Relaxed surfaces of Cs6Sb2Se7 (P21/m)

Miller indices refer to the conventional cell with roughly a = 10.0 Å, b = 11.7 Å, c = 10.1 Å, beta = 90.5°. A slab's termination, or an adsorbate's site, needn't be the most stable one. Unless it was free, the lattice is the bulk crystal's, which may come from another functional.

A (11-1) slab (24 Cs, 8 Sb and 28 Se atoms), relaxed in r2SCAN+rVV10 with the first 22 atoms held:
60
Lattice="14.494 0 0 -7.0527 13.4967 0 0 0 27.9288" pbc="T T F"
Se 1.02 2.108 11.814
Se 4.436 13.121 12.035
Se -0.631 8.618 12.207
Cs 12.127 3.184 12.605
Cs 1.787 5.94 12.747
Cs 5.419 1.939 12.775
Se 6.158 8.285 12.846
Cs 2.755 9.813 12.8
Se 0.584 12.605 12.883
Se -3.818 12.539 12.991
Cs 7.277 12.08 13.745
Cs 7.606 5.065 14.184
Se 4.206 4.606 14.937
Se -0.195 4.54 15.046
Cs -2.366 7.332 15.129
Se 8.725 8.86 15.083
Cs 2.022 1.709 15.154
Cs -1.399 11.206 15.182
Cs 9.808 0.465 15.324
Se 1.02 8.527 15.722
Se 10.446 4.024 15.894
Se 6.421 1.54 16.114
Cs 0.474 8.427 8.561
Cs 9.36 5.317 8.835
Se 7.282 8.127 8.929
Se -2.945 8.229 8.95
Se 1.797 12.347 9.038
Cs 13.124 1.501 9.301
Cs 5.082 10.827 9.25
Cs 2.911 4.063 9.375
Se -6.226 12.234 9.754
Se 3.413 7.586 9.926
Se -0.596 5.173 9.957
Cs -1.633 11.445 10.244
Sb 5.781 7.178 10.63
Se 6.243 4.746 10.741
Sb 2.481 0.275 10.862
Sb -2.144 6.938 10.984
Se 8.792 2.485 11.079
Sb 9.173 0.044 11.182
Cs 9.401 9.41 11.554
Cs 5.481 7.735 16.375
Sb -1.731 3.605 16.747
Se 13.143 1.163 16.85
Sb 2.533 10.207 16.944
Sb 4.96 3.373 17.066
Se -5.854 12.399 17.188
Sb 9.101 9.967 17.299
Cs 2.022 5.7 17.684
Se -3.024 9.559 18.002
Se 0.985 11.972 17.972
Se 6.614 4.911 18.175
Cs 8.811 2.147 18.628
Cs -2.522 13.083 18.554
Cs 9.8 6.318 18.678
Se -1.408 4.799 18.891
Se 3.334 8.916 18.979
Se 7.6 9.018 19
Cs 5.523 11.828 19.094
Cs -0.085 8.718 19.368

A (012) slab (36 Cs, 12 Sb and 42 Se atoms), relaxed in r2SCAN+rVV10 with the first 40 atoms held:
90
Lattice="9.9489 0 0 0.3257 25.2227 0 0 0 30.4573" pbc="T T F"
Cs 4.479 6.554 12.33
Se 4.988 2.929 12.387
Cs 0.608 18.2 12.559
Se 1.478 0.891 12.862
Cs 8.414 3.166 12.922
Cs 1.861 22.057 12.863
Se 8.796 24.331 12.922
Cs 9.667 7.023 13.225
Se 5.286 22.294 13.397
Cs 5.796 18.669 13.454
Sb 2.304 9.79 13.639
Se 3.477 12.013 13.702
Se 3.283 16.225 13.932
Sb 7.569 22.692 14.295
Cs 0.608 13.882 14.474
Se 8.796 20.574 14.588
Se 10.022 10.292 14.772
Cs 6.498 10.337 14.874
Cs 4.479 0.453 15.035
Se 6.798 6.34 15.128
Se 3.477 8.343 15.329
Cs 5.796 14.23 15.422
Cs 3.776 4.346 15.583
Se 0.253 4.391 15.685
Se 1.804 19.332 15.869
Cs 9.667 0.801 15.983
Sb 3.032 17.214 16.162
Se 7.318 23.68 16.525
Se 6.798 2.67 16.755
Sb 7.971 4.893 16.818
Cs 4.804 21.237 17.003
Se 5.314 17.612 17.06
Cs 0.608 7.66 17.232
Cs 1.861 11.517 17.536
Se 1.804 15.574 17.535
Se 8.796 13.792 17.595
Cs 8.739 17.849 17.594
Cs 9.992 21.706 17.898
Cs 5.796 8.129 18.127
Se 5.286 11.754 18.07
Se 8.573 9.259 8.094
Cs 1.187 6.741 8.361
Cs 10.02 17.457 8.58
Se 4.764 7.733 8.747
Cs 5.276 4.216 8.756
Sb 2.312 20.514 8.878
Se 2.953 1.598 9.14
Se 3.549 22.647 9.434
Sb 7.133 7.922 9.566
Cs 0.632 24.454 9.68
Se 9.942 20.891 9.94
Se 8.173 5.699 10.018
Cs 6.423 20.596 10.072
Cs 4.576 11.092 10.371
Se 7.082 17.072 10.439
Se 3.339 18.836 10.514
Cs 4.005 15.332 10.709
Se 0.432 14.822 10.876
Cs 5.725 24.803 10.888
Cs 9.556 11.367 11.053
Se 1.494 4.655 11.27
Sb 2.706 2.512 11.425
Se 6.987 9.029 11.779
Sb 8.169 15.438 12.036
Se 6.772 13.328 12.053
Se 3.502 1.355 18.404
Sb 2.431 24.467 18.421
Se 3.288 5.654 18.678
Sb 7.569 12.171 19.032
Se 8.781 10.028 19.187
Cs 0.719 3.316 19.404
Cs 4.875 15.103 19.569
Se 10.168 25.084 19.581
Cs 6.596 24.574 19.749
Se 7.261 21.07 19.943
Se 3.519 22.834 20.018
Cs 5.698 3.591 20.086
Se 2.102 8.984 20.439
Cs 4.177 19.31 20.385
Se 0.658 19.014 20.517
Cs 9.968 15.452 20.778
Sb 3.141 6.761 20.891
Se 7.052 17.259 21.023
Se 7.321 13.085 21.317
Sb 8.288 19.392 21.58
Se 5.511 6.95 21.71
Cs 4.998 10.467 21.702
Cs 0.58 22.449 21.877
Cs 9.088 7.942 22.096
Se 1.702 5.424 22.363

A (011) slab (24 Cs, 8 Sb and 28 Se atoms), relaxed in r2SCAN+rVV10 with the first 26 atoms held:
60
Lattice="9.9489 0 0 0.3257 15.4087 0 0 0 31.8874" pbc="T T F"
Cs 1.861 12.383 13.051
Se 0.253 5.031 13.449
Cs 3.776 4.957 13.365
Se 5.286 12.771 13.489
Cs 0.608 8.616 13.932
Cs 4.479 1.082 14.024
Sb 7.569 13.422 14.223
Sb 7.971 5.854 14.376
Cs 5.796 9.334 14.642
Cs 9.667 1.701 14.822
Se 6.798 3.715 14.99
Se 8.796 11.493 15.145
Se 3.283 7.151 15.839
Se 7.318 15.041 16.048
Se 1.804 10.698 16.742
Se 3.477 3.067 16.897
Cs 0.608 5.082 17.065
Cs 4.804 12.857 17.245
Sb 2.304 0.929 17.511
Sb 3.032 8.769 17.664
Cs 5.796 5.701 17.864
Cs 9.992 13.575 17.956
Se 0.073 1.751 18.438
Se 5.314 9.42 18.399
Cs 6.498 1.825 18.522
Cs 8.739 9.808 18.836
Se 3.042 0.594 7.909
Cs 0.785 13.778 9.124
Se 1.49 4.069 9.379
Cs 4.527 5.952 9.395
Se 3.634 11.849 9.643
Sb 2.326 9.7 9.703
Sb 2.757 2.008 9.876
Cs 5.692 14.5 10.227
Cs 9.873 6.888 10.402
Se 9.996 10.465 10.629
Se 5.008 2.682 10.775
Cs 6.49 10.264 10.974
Cs 8.48 2.862 11.27
Se 1.591 0.725 11.694
Se 3.363 8.47 11.711
Se 6.829 6.723 12.259
Se 8.811 14.543 12.384
Se 1.789 7.649 19.503
Se 3.445 0.06 19.628
Se 8.684 6.058 20.193
Se 7.237 13.721 20.176
Cs 1.795 3.92 20.618
Cs 4.11 11.927 20.913
Se 5.266 4.101 21.112
Se 0.605 11.726 21.259
Cs 0.727 15.303 21.485
Cs 4.908 7.691 21.661
Sb 7.517 4.774 22.012
Se 6.967 10.343 22.244
Sb 8.274 12.491 22.184
Cs 5.747 0.831 22.492
Se 8.785 2.713 22.509
Cs 9.815 8.413 22.764
Se 7.233 6.189 23.978

A (001) slab (24 Cs, 8 Sb and 28 Se atoms), relaxed in r2SCAN+rVV10 with the first 33 atoms held:
60
Lattice="9.9489 0 0 0 11.5291 0 0 0 36.3709" pbc="T T F"
Cs 4.479 6.219 13.028
Cs 4.479 11.075 13.028
Se 6.992 8.647 13.581
Cs 9.667 6.285 14.036
Cs 9.667 11.009 14.036
Cs 3.776 2.882 15.107
Se 0.253 2.882 15.219
Se 6.798 0.875 15.499
Se 6.798 4.889 15.499
Sb 2.304 8.647 15.536
Sb 7.971 2.882 16.458
Se 3.477 6.64 16.495
Se 3.477 10.654 16.495
Se 0.073 8.647 16.776
Cs 6.498 8.647 16.888
Cs 0.608 0.521 17.958
Cs 0.608 5.244 17.958
Se 3.283 2.882 18.413
Cs 5.796 0.454 18.966
Cs 5.796 5.31 18.966
Cs 1.861 8.647 19.799
Se 5.286 8.647 20.383
Se 8.796 6.591 20.775
Se 8.796 10.702 20.775
Sb 3.032 2.882 20.852
Se 1.804 0.827 21.442
Se 1.804 4.938 21.442
Sb 7.569 8.647 21.365
Se 5.314 2.882 21.834
Cs 8.739 2.882 22.419
Cs 4.804 6.219 23.251
Cs 4.804 11.075 23.251
Se 7.318 8.647 23.804
Se 3.076 2.882 7.908
Cs 5.429 0.339 8.779
Cs 5.429 5.426 8.779
Cs 1.295 8.647 9.789
Se 4.815 8.647 10.198
Sb 2.744 2.882 10.352
Se 8.402 6.593 10.481
Se 8.402 10.701 10.481
Se 1.557 0.815 11.055
Se 1.557 4.949 11.055
Sb 7.165 8.647 11.119
Se 5.024 2.882 11.443
Cs 8.521 2.882 12.067
Cs 0.004 6.223 24.278
Cs 0.004 11.071 24.278
Cs 4.136 2.882 25.571
Se 0.604 2.882 25.72
Se 7.11 0.857 25.828
Se 7.11 4.908 25.828
Sb 2.372 8.647 25.815
Se 3.584 6.593 26.666
Se 3.584 10.7 26.666
Sb 8.215 2.882 26.854
Se 0.13 8.647 27.101
Cs 6.492 8.647 27.151
Cs 0.698 0.281 28.255
Cs 0.698 5.484 28.255

A (100) slab (24 Cs, 8 Sb and 28 Se atoms), relaxed in r2SCAN+rVV10:
60
Lattice="10.2281 0 0 0 11.5291 0 0 0 36.4966" pbc="T T F"
Se 5.804 2.882 7.804
Cs 6.86 6.21 8.339
Cs 6.86 11.084 8.339
Se 0.177 6.542 9.577
Se 0.177 10.751 9.577
Sb 4.504 2.882 9.998
Cs 8.516 2.882 10.023
Sb 9.757 8.647 10.693
Se 7.281 8.647 10.949
Se 5.52 0.901 11.284
Se 5.52 4.863 11.284
Cs 4.026 8.647 11.876
Cs 2.059 0.519 12.516
Cs 2.059 5.246 12.516
Se 0.509 8.647 13.009
Se 9.404 2.882 13.22
Cs 7.947 6.25 13.597
Cs 7.947 11.043 13.597
Cs 5.915 2.882 14.489
Se 4.501 6.635 14.871
Se 4.501 10.659 14.871
Se 2.624 2.882 15.18
Sb 0.184 2.882 15.499
Sb 5.52 8.647 16.03
Cs 1.269 8.647 16.534
Se 9.809 0.818 16.719
Se 9.809 4.947 16.719
Cs 3.129 0.511 17.847
Cs 3.129 5.253 17.847
Se 5.878 2.882 18.18
Se 4.35 8.647 18.317
Cs 7.099 6.276 18.65
Cs 7.099 11.018 18.65
Se 0.419 6.582 19.778
Se 0.419 10.711 19.778
Cs 8.96 2.882 19.963
Sb 4.708 2.882 20.466
Sb 10.044 8.647 20.998
Se 7.604 8.647 21.316
Se 5.727 0.87 21.626
Se 5.727 4.894 21.626
Cs 4.313 8.647 22.008
Cs 2.281 0.486 22.9
Cs 2.281 5.279 22.9
Se 0.824 8.647 23.277
Se 9.719 2.882 23.487
Cs 8.169 6.284 23.981
Cs 8.169 11.01 23.981
Cs 6.202 2.882 24.62
Se 4.708 6.666 25.213
Se 4.708 10.628 25.213
Se 2.947 2.882 25.547
Sb 0.471 2.882 25.804
Cs 1.712 8.647 26.473
Sb 5.724 8.647 26.499
Se 10.051 0.778 26.92
Se 10.051 4.987 26.92
Cs 3.368 0.445 28.158
Cs 3.368 5.319 28.158
Se 4.424 8.647 28.692

A (110) slab (24 Cs, 8 Sb and 28 Se atoms), relaxed in r2SCAN+rVV10 with the first 27 atoms held:
60
Lattice="10.2281 0 0 -0.3168 15.225 0 0 0 31.7581" pbc="T T F"
Se 9.531 11.192 12.418
Se 5.401 5.004 13.372
Cs 8.651 7.648 13.38
Cs 2.823 10.715 13.44
Sb 4.405 7.27 13.818
Cs 1.967 3.96 13.939
Cs 7.944 2.535 14.199
Sb 5.19 14.45 14.32
Cs 6.771 11.004 14.699
Se 4.51 1.49 14.766
Cs 0.944 14.072 14.758
Se 0.064 10.528 15.72
Se 9.344 5.424 15.959
Se 5.401 8.044 15.994
Se 4.022 12.968 16.038
Cs 5.889 4.56 16.96
Cs 1.967 7.637 17.11
Se 9.847 1.584 17.263
Se 2.6 4.169 17.413
Sb 0.17 3.954 17.662
Cs 6.771 14.581 17.784
Cs 3.14 0.644 17.884
Sb 9.741 11.271 18.006
Se 7.311 11.056 18.255
Se 0.064 13.641 18.405
Cs 7.944 7.588 18.558
Cs 4.022 10.665 18.708
Se 8.96 12.387 8.531
Se 1.607 2.944 8.807
Cs 1.644 14.238 9.422
Se 8.862 8.477 9.539
Cs 5.795 10.857 9.476
Cs 1.795 6.858 9.572
Se 7.766 2.18 9.731
Se 2.178 10.517 9.719
Sb 9.941 10.651 10.002
Cs 6.729 5.763 10.102
Sb 10.043 2.785 10.485
Cs 4.302 2.048 11.258
Cs 7.754 14.192 11.304
Se 9.804 4.963 11.65
Se 5.524 8.675 12.024
Se 4.222 13.708 12.061
Se 0.601 1.105 12.178
Se 4.526 7.081 19.679
Se 0.55 9.812 19.744
Se 6.137 2.212 19.813
Se 9.854 4.721 19.988
Se 4.475 13.768 20.343
Cs 9.453 1.141 20.692
Cs 3.262 4.039 20.909
Sb 5.216 0.667 21.679
Sb 5.489 7.819 21.943
Cs 6.985 11.928 21.936
Cs 1.733 12.424 21.889
Cs 1.644 7.494 22.062
Se 4.111 9.929 22.382
Cs 7.247 4.03 22.732
Se 7.233 0.184 23.127
Se 4.512 6.091 23.534

A (001) slab (24 Cs, 8 Sb and 28 Se atoms), relaxed in r2SCAN+rVV10:
60
Lattice="9.9489 0 0 0 11.5291 0 0 0 37.7479" pbc="T T F"
Sb 1.889 8.647 8.117
Cs 5.973 8.647 8.973
Se 9.503 8.647 9.24
Se 3.066 6.693 9.283
Se 3.066 10.601 9.283
Cs 0.178 0.487 10.295
Cs 0.178 5.278 10.295
Se 2.894 2.882 10.79
Cs 5.262 0.364 11.616
Cs 5.262 5.4 11.616
Cs 1.476 8.647 12.209
Se 4.891 8.647 12.961
Sb 2.61 2.882 13.243
Se 8.406 6.56 13.329
Se 8.406 10.733 13.329
Se 1.384 0.813 13.858
Se 1.384 4.951 13.858
Sb 7.192 8.647 13.926
Se 4.887 2.882 14.322
Cs 8.345 2.882 15.097
Cs 4.422 6.209 15.854
Cs 4.422 11.085 15.854
Se 6.975 8.647 16.388
Cs 9.689 6.286 16.835
Cs 9.689 11.007 16.835
Cs 3.791 2.882 17.997
Se 0.283 2.882 18.107
Se 6.806 0.859 18.347
Se 6.806 4.906 18.347
Sb 2.303 8.647 18.43
Sb 7.972 2.882 19.318
Se 3.469 6.623 19.401
Se 3.469 10.67 19.401
Se 0.043 8.647 19.641
Cs 6.483 8.647 19.751
Cs 0.586 0.522 20.913
Cs 0.586 5.243 20.913
Se 3.3 2.882 21.36
Cs 5.853 0.444 21.894
Cs 5.853 5.32 21.894
Cs 1.93 8.647 22.651
Se 5.387 8.647 23.426
Sb 3.083 2.882 23.822
Se 8.891 6.578 23.89
Se 8.891 10.716 23.89
Se 1.869 0.796 24.419
Se 1.869 4.969 24.419
Sb 7.664 8.647 24.504
Se 5.384 2.882 24.787
Cs 8.799 2.882 25.539
Cs 5.012 6.129 26.132
Cs 5.012 11.165 26.132
Se 7.381 8.647 26.958
Cs 0.148 6.251 27.453
Cs 0.148 11.042 27.453
Se 7.209 0.928 28.464
Se 0.771 2.882 28.508
Se 7.209 4.836 28.464
Cs 4.302 2.882 28.775
Sb 8.386 2.882 29.631

A (012) slab (36 Cs, 12 Sb and 42 Se atoms), relaxed in r2SCAN+rVV10 with the first 34 atoms held:
90
Lattice="9.9489 0 0 0.3257 25.2227 0 0 0 30.3396" pbc="T T F"
Se 1.478 0.891 12.803
Cs 1.861 22.057 12.804
Cs 8.414 3.166 12.863
Se 8.796 24.331 12.863
Cs 9.667 7.023 13.166
Se 5.286 22.294 13.338
Cs 5.796 18.669 13.395
Sb 2.304 9.79 13.58
Se 3.477 12.013 13.644
Se 3.283 16.225 13.874
Sb 7.569 22.692 14.236
Cs 0.608 13.882 14.415
Se 8.796 20.574 14.529
Se 10.022 10.292 14.713
Cs 6.498 10.337 14.816
Cs 4.479 0.453 14.976
Se 6.798 6.34 15.069
Se 3.477 8.343 15.271
Cs 5.796 14.23 15.363
Cs 3.776 4.346 15.524
Se 0.253 4.391 15.626
Se 1.804 19.332 15.81
Cs 9.667 0.801 15.925
Sb 3.032 17.214 16.103
Se 7.318 23.68 16.466
Se 6.798 2.67 16.696
Sb 7.971 4.893 16.759
Cs 4.804 21.237 16.944
Se 5.314 17.612 17.001
Cs 0.608 7.66 17.173
Cs 1.861 11.517 17.477
Se 8.796 13.792 17.536
Se 1.804 15.574 17.476
Cs 8.739 17.849 17.536
Se 7.872 10.07 8.136
Cs 7.734 13.546 8.417
Cs 10.143 17.585 8.455
Cs 5.097 4.447 8.606
Se 4.569 7.865 8.809
Sb 2.33 20.544 8.815
Se 2.998 1.533 9.072
Sb 6.943 8.19 9.477
Se 3.561 22.626 9.473
Se 8.219 6.087 9.641
Cs 0.651 24.528 9.612
Se 9.953 20.882 9.896
Cs 6.425 20.579 10.001
Se 7.035 16.906 10.098
Cs 4.443 11.015 10.314
Se 3.351 18.744 10.347
Se 0.385 14.719 10.583
Cs 3.91 15.221 10.748
Cs 5.767 24.856 10.793
Se 1.449 4.631 11.094
Cs 9.653 11.074 11.139
Sb 2.672 2.525 11.316
Se 6.883 9.061 11.822
Sb 8.191 15.445 11.824
Se 6.831 13.323 11.902
Cs 4.449 6.534 12.248
Se 4.974 2.896 12.261
Cs 0.63 18.262 12.455
Cs 9.971 21.643 17.884
Cs 5.825 8.149 18.091
Se 5.3 11.787 18.079
Se 3.444 1.36 18.438
Se 3.391 5.623 18.517
Sb 2.409 24.461 18.516
Sb 7.602 12.158 19.023
Cs 0.621 3.609 19.2
Se 8.825 10.052 19.245
Cs 4.833 15.049 19.546
Cs 6.69 24.684 19.592
Se 10.215 25.186 19.757
Cs 5.832 3.669 20.026
Se 7.25 21.162 19.992
Se 3.566 23 20.242
Cs 4.175 19.326 20.338
Se 0.647 19.024 20.444
Se 2.056 8.596 20.699
Cs 9.949 15.378 20.727
Sb 3.331 6.493 20.862
Se 7.04 17.279 20.866
Se 7.277 13.15 21.267
Se 5.705 6.819 21.53
Sb 8.271 19.362 21.524
Cs 5.177 10.236 21.734
Cs 2.54 1.137 21.923
Cs 0.457 22.321 21.885
Se 2.402 4.613 22.203

A (011) slab (24 Cs, 8 Sb and 28 Se atoms), relaxed in r2SCAN+rVV10 with the first 28 atoms held:
60
Lattice="9.9489 0 0 0.3257 15.4087 0 0 0 31.2625" pbc="T T F"
Se 1.478 3.916 12.605
Se 3.477 11.693 12.76
Cs 0.608 13.708 12.929
Cs 4.479 6.075 13.108
Sb 2.304 9.555 13.374
Sb 2.706 1.986 13.527
Cs 5.796 14.327 13.727
Cs 9.667 6.793 13.819
Se 4.988 2.638 14.262
Se 10.022 10.377 14.302
Cs 6.498 10.452 14.385
Cs 8.414 3.026 14.699
Se 1.478 0.84 15.332
Se 3.477 8.69 15.424
Se 6.798 6.719 15.839
Se 8.796 14.568 15.93
Cs 1.861 12.383 16.563
Cs 3.776 4.957 16.877
Se 0.253 5.031 16.961
Se 5.286 12.771 17.001
Cs 0.608 8.616 17.444
Cs 4.479 1.082 17.536
Sb 7.569 13.422 17.735
Sb 7.971 5.854 17.888
Cs 5.796 9.334 18.154
Cs 9.667 1.701 18.334
Se 6.798 3.715 18.502
Se 8.796 11.493 18.657
Se 8.483 7.634 8.188
Se 6.633 0.196 8.256
Cs 4.02 13.747 9.06
Se 0.379 13.707 9.285
Cs 0.194 1.825 9.436
Se 4.852 6.122 9.372
Cs 1.392 6.05 9.569
Cs 4.779 9.819 9.821
Sb 7.211 6.623 10.026
Sb 8.096 14.567 10.234
Cs 5.459 2.698 10.438
Cs 9.579 10.443 10.423
Se 6.807 12.464 10.907
Se 8.399 4.663 11.034
Se 2.883 0.434 11.609
Se 7.069 8.257 11.881
Se 3.205 7.151 19.381
Se 7.392 14.975 19.654
Se 1.875 10.745 20.228
Se 3.468 2.944 20.355
Cs 0.696 4.965 20.839
Cs 4.816 12.711 20.825
Sb 2.179 0.842 21.029
Sb 3.063 8.786 21.237
Cs 5.495 5.59 21.441
Cs 8.883 9.359 21.694
Cs 10.08 13.584 21.827
Se 5.422 9.286 21.89
Se 9.896 1.701 21.977
Cs 6.255 1.661 22.202
Se 3.641 15.213 23.007
Se 1.792 7.775 23.074

A (110) slab (24 Cs, 8 Sb and 28 Se atoms), relaxed in r2SCAN+rVV10 with the first 26 atoms held:
60
Lattice="10.2281 0 0 -0.3168 15.225 0 0 0 31.5408" pbc="T T F"
Cs 6.771 11.004 12.635
Se 4.51 1.49 12.703
Cs 0.944 14.072 12.694
Se 0.064 10.528 13.656
Se 9.344 5.424 13.895
Se 5.401 8.044 13.93
Se 4.022 12.968 13.975
Cs 5.889 4.56 14.897
Cs 1.967 7.637 15.047
Se 9.847 1.584 15.2
Se 2.6 4.169 15.35
Sb 0.17 3.954 15.599
Cs 6.771 14.581 15.72
Cs 3.14 0.644 15.821
Sb 9.741 11.271 15.942
Se 7.311 11.056 16.191
Se 0.064 13.641 16.341
Cs 7.944 7.588 16.494
Cs 4.022 10.665 16.644
Se 5.889 2.257 17.566
Se 4.51 7.181 17.611
Se 0.567 9.801 17.646
Se 9.847 4.697 17.884
Cs 8.968 1.153 18.847
Se 5.401 13.735 18.838
Cs 3.14 4.221 18.906
Cs 6.566 5.644 8.097
Se 7.318 2.083 8.203
Sb 9.777 2.744 8.289
Cs 7.86 13.964 9.006
Cs 3.953 1.702 9.136
Se 9.741 4.96 9.568
Se 5.585 8.711 9.898
Se 0.471 1.077 10.025
Se 4.425 13.647 10.044
Se 5.374 4.984 11.335
Cs 3.056 10.739 11.279
Se 9.822 11.228 11.393
Cs 8.448 7.622 11.458
Sb 4.403 7.285 11.668
Cs 7.956 2.591 11.817
Cs 1.944 3.873 11.854
Sb 5.263 14.465 12.281
Sb 4.649 0.76 19.26
Cs 7.968 11.352 19.687
Cs 1.956 12.634 19.724
Sb 5.508 7.94 19.873
Se 0.089 3.997 20.148
Cs 1.463 7.603 20.082
Se 4.537 10.241 20.206
Cs 6.856 4.486 20.262
Se 5.486 1.578 21.496
Se 9.44 14.148 21.516
Se 4.326 6.514 21.643
Se 0.17 10.265 21.972
Cs 5.959 13.523 22.405
Cs 2.052 1.261 22.535
Sb 0.134 12.481 23.251
Se 2.594 13.142 23.338
Cs 3.345 9.581 23.444

A (111) slab (36 Cs, 12 Sb and 42 Se atoms), relaxed in r2SCAN+rVV10 with the first 32 atoms held:
90
Lattice="14.0398 0 0 6.8192 13.6161 0 0 0 34.4264" pbc="T T F"
Cs 13.555 5.443 13.969
Cs 14.124 12.028 14.324
Cs 11.552 0.599 15.282
Cs 5.31 1.723 15.326
Se 2.891 4.637 15.25
Se 12.338 9.015 15.346
Cs 9.307 7.255 15.524
Cs 8.826 11.293 15.493
Se 6.049 8.741 15.691
Se 16.869 11.013 15.938
Se 11.058 4.118 16.076
Se 0.77 1.395 16.548
Cs 15.549 7.782 16.517
Sb 8.626 3.706 16.732
Se 8.521 1.202 16.944
Sb 2.041 3.395 17.227
Sb 18.818 10.221 17.199
Se 12.338 12.414 17.482
Sb 12.233 9.91 17.694
Cs 5.31 5.834 17.909
Se 20.089 12.221 17.878
Se 9.801 9.498 18.35
Se 3.99 2.603 18.488
Se 14.81 4.875 18.735
Cs 12.033 2.323 18.933
Cs 11.552 6.361 18.902
Se 8.521 4.602 19.08
Cs 15.549 11.894 19.1
Cs 9.307 13.017 19.145
Se 17.968 8.979 19.176
Cs 6.735 1.589 20.103
Cs 7.304 8.173 20.458
Cs 14.162 2.482 8.351
Se 18.946 13.317 8.801
Cs 4.43 4.55 8.907
Se 9.763 8.427 9.028
Cs 16.262 11.101 9.207
Cs 12.136 5.775 9.283
Se 2.929 1.051 9.382
Cs 8.829 1.754 9.478
Se 17.919 8.03 9.726
Se 13.184 12.595 9.704
Cs 8.064 11.437 9.984
Sb 15.515 7.571 10.419
Se 7.56 5.199 10.48
Se 15.436 5.033 10.666
Sb 4.786 0.428 10.899
Sb 8.851 7.257 11.01
Sb 12.237 0.211 11.294
Se 12.276 2.748 11.35
Se 5.851 2.543 11.669
Cs 12.093 9.684 11.721
Se 16.692 13.304 12.111
Se 10.77 6.424 12.357
Se 7.635 8.773 12.564
Cs 4.728 6.236 12.692
Cs 18.404 10.194 12.748
Cs 1.638 2.161 12.784
Se 15.392 8.402 12.825
Se 10.636 12.828 12.855
Cs 9.216 3.241 13.066
Cs 11.643 10.375 21.36
Se 10.223 0.788 21.571
Se 5.467 5.214 21.601
Cs 19.221 11.455 21.642
Cs 2.455 3.422 21.679
Cs 16.131 7.38 21.734
Se 13.224 4.844 21.863
Se 10.089 7.192 22.069
Se 4.167 0.312 22.316
Cs 8.766 3.932 22.705
Se 15.008 11.073 22.757
Se 8.583 10.868 23.077
Sb 8.622 13.405 23.132
Sb 12.008 6.359 23.417
Sb 16.073 13.188 23.528
Se 5.423 8.583 23.761
Se 13.299 8.417 23.946
Sb 5.344 6.045 24.008
Cs 12.795 2.179 24.443
Se 7.675 1.022 24.722
Se 2.94 5.586 24.701
Cs 12.03 11.862 24.948
Se 17.93 12.565 25.044
Cs 8.723 7.841 25.144
Cs 4.597 2.515 25.219
Se 11.096 5.189 25.399
Cs 16.429 9.066 25.52
Se 1.913 0.299 25.626
Cs 6.697 11.134 26.076

A (011) slab (36 Cs, 12 Sb and 42 Se atoms), relaxed in r2SCAN+rVV10 with the first 36 atoms held:
90
Lattice="9.9489 0 0 0.3257 15.4087 0 0 0 39.5364" pbc="T T F"
Se 6.798 3.715 14.99
Se 8.796 11.493 15.145
Se 3.283 7.151 15.839
Se 7.318 15.041 16.048
Se 1.804 10.698 16.742
Se 3.477 3.067 16.897
Cs 0.608 5.082 17.065
Cs 4.804 12.857 17.245
Sb 2.304 0.929 17.511
Sb 3.032 8.769 17.664
Cs 5.796 5.701 17.864
Cs 9.992 13.575 17.956
Se 0.073 1.751 18.438
Se 5.314 9.42 18.399
Cs 6.498 1.825 18.522
Cs 8.739 9.808 18.836
Se 1.804 7.623 19.469
Se 3.477 0.063 19.56
Se 7.123 13.501 19.976
Se 8.796 5.942 20.067
Cs 1.861 3.757 20.7
Cs 4.102 11.739 21.014
Se 5.286 4.145 21.138
Se 0.578 11.814 21.098
Cs 0.934 15.398 21.581
Cs 4.804 7.864 21.673
Sb 7.569 4.796 21.872
Sb 8.296 12.636 22.025
Cs 5.796 0.708 22.291
Cs 9.992 8.483 22.471
Se 7.123 10.498 22.639
Se 8.796 2.867 22.794
Se 3.608 13.933 23.488
Se 7.318 6.414 23.697
Se 1.804 2.072 24.391
Se 3.803 9.849 24.546
Se 3.042 0.63 7.823
Cs 0.769 13.826 9.003
Se 1.496 4.098 9.342
Cs 4.538 5.95 9.257
Se 3.62 11.87 9.526
Sb 2.309 9.723 9.565
Sb 2.764 2.027 9.8
Cs 5.687 14.513 10.162
Cs 9.887 6.904 10.379
Se 9.972 10.483 10.483
Se 5.02 2.69 10.691
Cs 6.472 10.257 10.901
Cs 8.47 2.926 11.289
Se 1.595 0.733 11.608
Se 3.344 8.476 11.567
Se 6.789 6.672 12.131
Se 8.788 14.567 12.347
Cs 1.83 12.443 12.831
Cs 3.723 4.982 13.21
Se 5.284 12.764 13.415
Se 0.239 5.107 13.477
Cs 0.664 8.706 13.856
Cs 4.478 1.099 13.967
Sb 7.563 13.428 14.19
Sb 7.903 5.888 14.297
Cs 5.715 9.336 14.584
Cs 9.73 1.674 14.771
Cs 0.87 11.891 24.766
Cs 4.885 4.229 24.953
Sb 2.698 7.677 25.239
Sb 3.037 0.137 25.347
Cs 6.122 12.465 25.569
Cs 9.936 4.858 25.681
Se 5.316 0.801 26.121
Se 0.413 8.458 26.06
Cs 6.878 8.582 26.326
Cs 8.77 1.121 26.705
Se 2.138 14.406 27.189
Se 3.811 6.893 27.406
Se 9.005 12.832 27.928
Se 7.256 5.089 27.969
Cs 2.13 10.639 28.248
Cs 4.128 3.308 28.635
Se 5.58 10.875 28.846
Se 0.629 3.082 29.053
Cs 0.714 6.661 29.157
Cs 5.239 14.46 29.374
Sb 7.836 11.537 29.736
Se 6.98 1.695 30.01
Sb 8.292 3.842 29.972
Se 9.104 9.467 30.194
Cs 6.062 7.615 30.279
Cs 10.157 15.147 30.534
Se 7.558 12.935 31.714
